Relaxed structures: FeSi2

In FeSi2, every Fe atom was replaced by Mn or Cu. Each began in the structure of FeSi2, and the atoms and the lattice relaxed within its symmetry.

FeSi2 (Fm-3m), unstable to distortion according to a learned potential, relaxed in PBEsol (VASP):
{"group": "Fm-3m", "cell": {"a": 5.342}, "sites": [["Fe", "4a", 0, 0, 0], ["Si", "8c", 0.25, 0.25, 0.25]]}

FeSi2 (Fm-3m), unstable to distortion according to a learned potential, relaxed in LDA (GPAW):
{"group": "Fm-3m", "cell": {"a": 5.312}, "sites": [["Fe", "4a", 0, 0, 0], ["Si", "8c", 0.25, 0.25, 0.25]]}

FeSi2 (Fm-3m), unstable to distortion according to a learned potential, relaxed in OFR2 (VASP):
{"group": "Fm-3m", "cell": {"a": 5.342}, "sites": [["Fe", "4a", 0, 0, 0], ["Si", "8c", 0.25, 0.25, 0.25]]}

FeSi2 (Fm-3m), unstable to distortion according to a learned potential, relaxed in SCAN (GPAW):
{"group": "Fm-3m", "cell": {"a": 5.343}, "sites": [["Fe", "4a", 0, 0, 0], ["Si", "8c", 0.25, 0.25, 0.25]]}

MnSi2 (Fm-3m), spin-polarized, unstable to distortion according to a learned potential, relaxed in r2SCAN (VASP):
{"group": "Fm-3m", "cell": {"a": 5.526}, "sites": [["Mn", "4a", 0, 0, 0], ["Si", "8c", 0.25, 0.25, 0.25]]}

MnSi2 (Fm-3m), spin-polarized, unstable to distortion according to a learned potential, relaxed in PBEsol (VASP):
{"group": "Fm-3m", "cell": {"a": 5.445}, "sites": [["Mn", "4a", 0, 0, 0], ["Si", "8c", 0.25, 0.25, 0.25]]}

MnSi2 (Fm-3m), spin-polarized, unstable to distortion according to a learned potential, relaxed in LDA (GPAW) (doubtful):
{"group": "Fm-3m", "cell": {"a": 5.375}, "sites": [["Mn", "4a", 0, 0, 0], ["Si", "8c", 0.25, 0.25, 0.25]]}

MnSi2 (Fm-3m), spin-polarized, unstable to distortion according to a learned potential, relaxed in OFR2 (VASP):
{"group": "Fm-3m", "cell": {"a": 5.493}, "sites": [["Mn", "4a", 0, 0, 0], ["Si", "8c", 0.25, 0.25, 0.25]]}

MnSi2 (Fm-3m), spin-polarized, unstable to distortion according to a learned potential, relaxed in SCAN (GPAW):
{"group": "Fm-3m", "cell": {"a": 5.528}, "sites": [["Mn", "4a", 0, 0, 0], ["Si", "8c", 0.25, 0.25, 0.25]]}

CuSi2 (Fm-3m), unstable to distortion according to a learned potential, relaxed in PBEsol (VASP):
{"group": "Fm-3m", "cell": {"a": 5.606}, "sites": [["Cu", "4a", 0, 0, 0], ["Si", "8c", 0.25, 0.25, 0.25]]}

CuSi2 (Fm-3m), unstable to distortion according to a learned potential, relaxed in LDA (GPAW):
{"group": "Fm-3m", "cell": {"a": 5.57}, "sites": [["Cu", "4a", 0, 0, 0], ["Si", "8c", 0.25, 0.25, 0.25]]}

CuSi2 (Fm-3m), unstable to distortion according to a learned potential, relaxed in OFR2 (VASP):
{"group": "Fm-3m", "cell": {"a": 5.607}, "sites": [["Cu", "4a", 0, 0, 0], ["Si", "8c", 0.25, 0.25, 0.25]]}

CuSi2 (Fm-3m), unstable to distortion according to a learned potential, relaxed in SCAN (GPAW):
{"group": "Fm-3m", "cell": {"a": 5.611}, "sites": [["Cu", "4a", 0, 0, 0], ["Si", "8c", 0.25, 0.25, 0.25]]}
